Relaxed structures from a DFT study of an adlayer of CO on W(110)

They can include metastable forms and reference structures, such as a clean host or a free molecule. Learned potentials proposed many of the starting structures, and made any amorphous part.

A slab (C21O21W64), relaxed in rev-vdW-DF2 with the first 32 atoms held:
106
Lattice="10.9878 0 0 -3.6626 10.3594 0 0 0 22.5" pbc="T T F"
W 0 0 6
W 2.747 0 6
W 5.494 0 6
W 8.241 0 6
W -0.916 2.59 6
W 1.831 2.59 6
W 4.578 2.59 6
W 7.325 2.59 6
W -1.831 5.18 6
W 0.916 5.18 6
W 3.663 5.18 6
W 6.41 5.18 6
W -2.747 7.769 6
W 0 7.769 6
W 2.747 7.769 6
W 5.494 7.769 6
W 0.916 1.295 8.243
W 3.663 1.295 8.243
W 6.41 1.295 8.243
W 9.156 1.295 8.243
W 0 3.885 8.243
W 2.747 3.885 8.243
W 5.494 3.885 8.243
W 8.241 3.885 8.243
W -0.916 6.475 8.243
W 1.831 6.475 8.243
W 4.578 6.475 8.243
W 7.325 6.475 8.243
W -1.831 9.064 8.243
W 0.916 9.064 8.243
W 3.663 9.064 8.243
W 6.41 9.064 8.243
W 2.743 0.003 10.459
W 8.243 0.001 10.491
W -0.915 2.589 10.462
W 1.834 2.589 10.477
W 4.578 2.59 10.494
W 7.321 2.588 10.476
W -1.831 5.184 10.477
W 0.915 5.177 10.491
W 3.665 5.183 10.47
W 6.414 5.177 10.458
W -2.747 7.769 10.494
W 0.003 7.771 10.47
W 2.748 7.769 10.461
W 5.491 7.766 10.469
W -3.661 10.356 10.477
W 1.831 10.356 10.47
W 0.922 1.29 12.714
W 3.69 1.293 12.741
W 9.145 1.279 12.726
W 0.011 3.901 12.726
W 5.472 3.883 12.742
W 8.237 3.887 12.705
W 1.839 6.485 12.742
W 4.598 6.46 12.693
W 7.318 6.496 12.742
W -1.82 9.038 12.741
W 0.895 9.078 12.685
W 3.655 9.054 12.742
W 6.441 1.316 12.788
W 2.719 3.864 12.785
W -0.925 6.438 12.789
W 6.42 9.098 12.785
C 2.15 0.422 14.276
C 7.043 4.734 14.283
C 2.77 7.753 14.292
C 2.529 5.31 14.42
C 0.548 6.725 14.426
C 4.994 8.796 14.42
C 2.999 10.192 14.426
C 0.219 1.788 14.537
C 8.973 3.367 14.511
C 4.401 1.311 14.635
C 6.676 2.165 14.607
C 2.516 2.985 14.594
C 4.793 3.846 14.648
C -1.646 5.934 14.609
C 7.129 7.149 14.648
C -1.601 8.363 14.635
C 7.181 9.583 14.594
C 8.93 0.939 14.73
C 0.261 4.217 14.73
C 4.837 6.293 14.724
C 0.694 9.221 14.728
O 2.213 0.378 15.459
O 6.981 4.777 15.465
O 2.769 7.754 15.47
O 2.594 5.345 15.589
O 0.546 6.793 15.596
O 4.982 8.722 15.589
O 2.935 10.171 15.596
O 0.136 1.847 15.691
O 6.783 2.359 15.739
O 2.414 2.794 15.727
O 9.056 3.309 15.667
O -1.793 5.768 15.74
O 7.327 9.742 15.727
O 4.515 1.327 15.782
O 4.677 3.825 15.793
O 7.109 7.266 15.793
O -1.576 8.252 15.782
O 8.849 0.817 15.865
O 0.349 4.334 15.866
O 4.889 6.257 15.865
O 0.645 9.256 15.868

A slab (C21O21W64), relaxed in rev-vdW-DF2 with the first 32 atoms held:
106
Lattice="10.9878 0 0 -3.6626 10.3594 0 0 0 22.5" pbc="T T F"
W 0 0 6
W 2.747 0 6
W 5.494 0 6
W 8.241 0 6
W -0.916 2.59 6
W 1.831 2.59 6
W 4.578 2.59 6
W 7.325 2.59 6
W -1.831 5.18 6
W 0.916 5.18 6
W 3.663 5.18 6
W 6.41 5.18 6
W -2.747 7.769 6
W 0 7.769 6
W 2.747 7.769 6
W 5.494 7.769 6
W 0.916 1.295 8.243
W 3.663 1.295 8.243
W 6.41 1.295 8.243
W 9.156 1.295 8.243
W 0 3.885 8.243
W 2.747 3.885 8.243
W 5.494 3.885 8.243
W 8.241 3.885 8.243
W -0.916 6.475 8.243
W 1.831 6.475 8.243
W 4.578 6.475 8.243
W 7.325 6.475 8.243
W -1.831 9.064 8.243
W 0.916 9.064 8.243
W 3.663 9.064 8.243
W 6.41 9.064 8.243
W -0.001 0.004 10.477
W 2.745 0 10.492
W 5.495 0.004 10.469
W -0.915 2.591 10.494
W 1.833 2.594 10.469
W 4.578 2.591 10.461
W 7.322 2.59 10.47
W -1.831 5.176 10.477
W 0.911 5.184 10.459
W 3.66 5.177 10.47
W 6.41 5.183 10.49
W -2.747 7.771 10.463
W 0.004 7.771 10.478
W 2.748 7.77 10.494
W 5.491 7.771 10.476
W 4.583 10.357 10.458
W 3.669 1.306 12.741
W 6.43 1.282 12.685
W 9.146 1.322 12.741
W 0.008 3.865 12.741
W 2.727 3.9 12.693
W 5.486 3.874 12.744
W -0.912 6.474 12.706
W 1.855 6.477 12.742
W 7.313 6.46 12.725
W -1.82 9.083 12.728
W 3.637 9.068 12.741
W 6.404 9.07 12.713
W 0.904 1.263 12.783
W 8.251 3.924 12.79
W 4.607 6.497 12.785
W 0.885 9.044 12.79
C 4.567 2.623 14.293
C 0.287 5.641 14.284
C 5.181 9.949 14.276
C 4.334 0.18 14.425
C 2.344 1.576 14.417
C 6.785 3.645 14.428
C 4.802 5.062 14.422
C -1.644 7.005 14.51
C 7.112 8.584 14.537
C 0.151 0.789 14.598
C 8.93 2.007 14.632
C 8.976 4.437 14.606
C 2.537 6.524 14.647
C 4.814 7.385 14.589
C 0.653 8.207 14.615
C 2.929 9.057 14.636
C 6.638 1.147 14.728
C 0.201 3.222 14.65
C 2.494 4.077 14.725
C 7.068 6.153 14.732
C -1.6 9.433 14.73
O 4.562 2.614 15.472
O 0.349 5.595 15.465
O 5.118 9.991 15.459
O 4.399 0.201 15.595
O 2.349 1.651 15.587
O 6.785 3.579 15.598
O 4.737 5.026 15.592
O 0.004 0.631 15.73
O 9.123 4.605 15.737
O -1.726 7.064 15.667
O 4.916 7.576 15.722
O 0.547 8.013 15.746
O 7.194 8.526 15.691
O 8.908 2.12 15.779
O 0.221 3.107 15.795
O 2.654 6.546 15.792
O 2.817 9.045 15.783
O 6.688 1.115 15.869
O 2.442 4.117 15.865
O 6.982 6.039 15.867
O -1.517 9.557 15.865

A slab (C21O21W64), relaxed in rev-vdW-DF2 with the first 32 atoms held:
106
Lattice="10.9878 0 0 -3.6626 10.3594 0 0 0 22.5" pbc="T T F"
W 0 0 6
W 2.747 0 6
W 5.494 0 6
W 8.241 0 6
W -0.916 2.59 6
W 1.831 2.59 6
W 4.578 2.59 6
W 7.325 2.59 6
W -1.831 5.18 6
W 0.916 5.18 6
W 3.663 5.18 6
W 6.41 5.18 6
W -2.747 7.769 6
W 0 7.769 6
W 2.747 7.769 6
W 5.494 7.769 6
W 0.916 1.295 8.243
W 3.663 1.295 8.243
W 6.41 1.295 8.243
W 9.156 1.295 8.243
W 0 3.885 8.243
W 2.747 3.885 8.243
W 5.494 3.885 8.243
W 8.241 3.885 8.243
W -0.916 6.475 8.243
W 1.831 6.475 8.243
W 4.578 6.475 8.243
W 7.325 6.475 8.243
W -1.831 9.064 8.243
W 0.916 9.064 8.243
W 3.663 9.064 8.243
W 6.41 9.064 8.243
W 8.245 0.009 10.457
W 1.813 2.609 10.477
W 4.573 2.588 10.45
W 7.323 2.598 10.474
W 10.071 2.589 10.485
W 0.907 5.197 10.483
W 3.657 5.182 10.496
W 6.396 5.176 10.486
W 9.148 5.169 10.454
W -2.73 7.761 10.495
W 0.017 7.787 10.484
W 2.749 7.792 10.475
W 5.505 7.765 10.482
W -0.903 10.34 10.496
W -3.656 10.352 10.47
W 1.826 10.35 10.465
W 3.623 1.261 12.644
W 0.937 1.321 12.737
W 6.401 1.286 12.673
W 9.182 1.294 12.717
W -0.005 3.877 12.724
W 2.746 3.903 12.719
W 8.227 3.853 12.704
W 4.552 6.47 12.728
W 7.309 6.465 12.713
W 3.586 9.046 12.658
W 6.371 9.02 12.719
W 5.507 3.905 12.791
W -0.97 6.409 12.755
W 1.79 6.543 12.761
W -1.802 9.029 12.784
C 2.398 8.176 14.138
C 4.088 0.12 14.183
C -0.559 7.965 14.152
C 7.182 0.381 14.354
C 5.636 2.148 14.417
C 9.954 1.044 14.576
C 1.874 1.328 14.556
C -1.193 5.629 14.621
C 1.579 5.873 14.637
C 5.669 8.852 14.618
C -2.565 9.289 14.63
C 8.375 3.275 14.655
C 0.326 3.441 14.681
C 3.243 3.718 14.679
C 5.928 4.521 14.679
C 7.354 6.723 14.742
C 4.283 6.482 14.759
O 0.628 10.25 15.339
O -0.291 7.963 15.371
O 2.278 8.339 15.363
O 7.292 0.24 15.518
O 5.486 2.122 15.582
O 10.127 0.981 15.723
O 2.095 1.332 15.703
O 8.351 3.07 15.793
O 0.377 3.335 15.83
O 3.368 3.682 15.828
O 6.063 4.631 15.823
O -1.263 5.48 15.771
O 1.502 5.737 15.788
O 5.45 8.794 15.753
O -2.736 9.321 15.779
O 4.154 6.5 15.903
O 7.414 6.841 15.886
W 0.869 8.769 16.875
C 4.439 0.104 17.973
C -0.816 8.736 17.993
C 2.586 8.989 17.952
C 1.011 7.142 18.058
O 3.575 9.085 18.524
O 4.373 1.093 18.554
O -1.77 8.677 18.628
O 1.074 6.225 18.746
